Relaxed surfaces of GaCuPt2 (I4/mmm)

Miller indices refer to the conventional cell with roughly a = 4.0 Å, c = 7.1 Å. A slab's termination, or an adsorbate's site, needn't be the most stable one. Unless it was free, the lattice is the bulk crystal's, which may come from another functional.

A (112) slab (4 Cu, 4 Ga and 8 Pt atoms), relaxed in RPBE:
16
Lattice="4.5723 0 0 0 5.7428 0 0 0 20.9237" pbc="T T F"
Ga 0.211 0 7.046
Cu 0.24 2.871 6.971
Pt 2.532 1.445 7.234
Pt 2.532 4.298 7.234
Pt 0.452 1.438 9.3
Pt 0.452 4.305 9.3
Cu 2.743 0 9.43
Ga 2.768 2.871 9.415
Ga 0.966 0 11.508
Cu 0.992 2.871 11.494
Pt 3.283 1.433 11.623
Pt 3.283 4.309 11.623
Pt 1.203 1.426 13.689
Pt 1.203 4.317 13.689
Ga 3.524 2.871 13.878
Cu 3.494 0 13.953

A (112) slab with H added as an adsorbate (8 Cu, 8 Ga, 1 H and 16 Pt atoms), relaxed in RPBE with the first 16 atoms held:
33
Lattice="4.5723 5.7428 0 -4.5723 5.7428 0 0 0 20.9237" pbc="T T F"
Cu 0.24 2.871 5.721
Cu 0.24 8.614 5.721
Ga -4.361 5.743 5.796
Ga 0.211 5.743 5.796
Pt -2.04 4.298 5.984
Pt 2.532 4.298 5.984
Pt -2.04 7.188 5.984
Pt 2.532 7.188 5.984
Pt 0.452 1.438 8.05
Pt 0.452 4.305 8.05
Pt 0.452 7.181 8.05
Pt 0.452 10.048 8.05
Ga -1.804 2.871 8.165
Cu -1.829 5.743 8.18
Cu 2.743 5.743 8.18
Ga -1.804 8.614 8.165
Cu 0.985 2.888 10.254
Ga -3.612 5.743 10.252
Ga 0.972 5.743 10.284
Cu 0.985 8.598 10.253
Pt -1.287 4.313 10.374
Pt 3.27 4.308 10.376
Pt -1.287 7.172 10.374
Pt 3.27 7.178 10.375
Pt -3.367 4.313 12.426
Pt -3.367 7.173 12.426
Pt 1.204 4.294 12.517
Pt 1.203 7.192 12.515
Ga -1.056 2.86 12.639
Ga -1.057 8.625 12.639
Cu -1.107 5.742 12.73
Cu 3.513 5.743 12.7
H 0.789 5.743 13.512
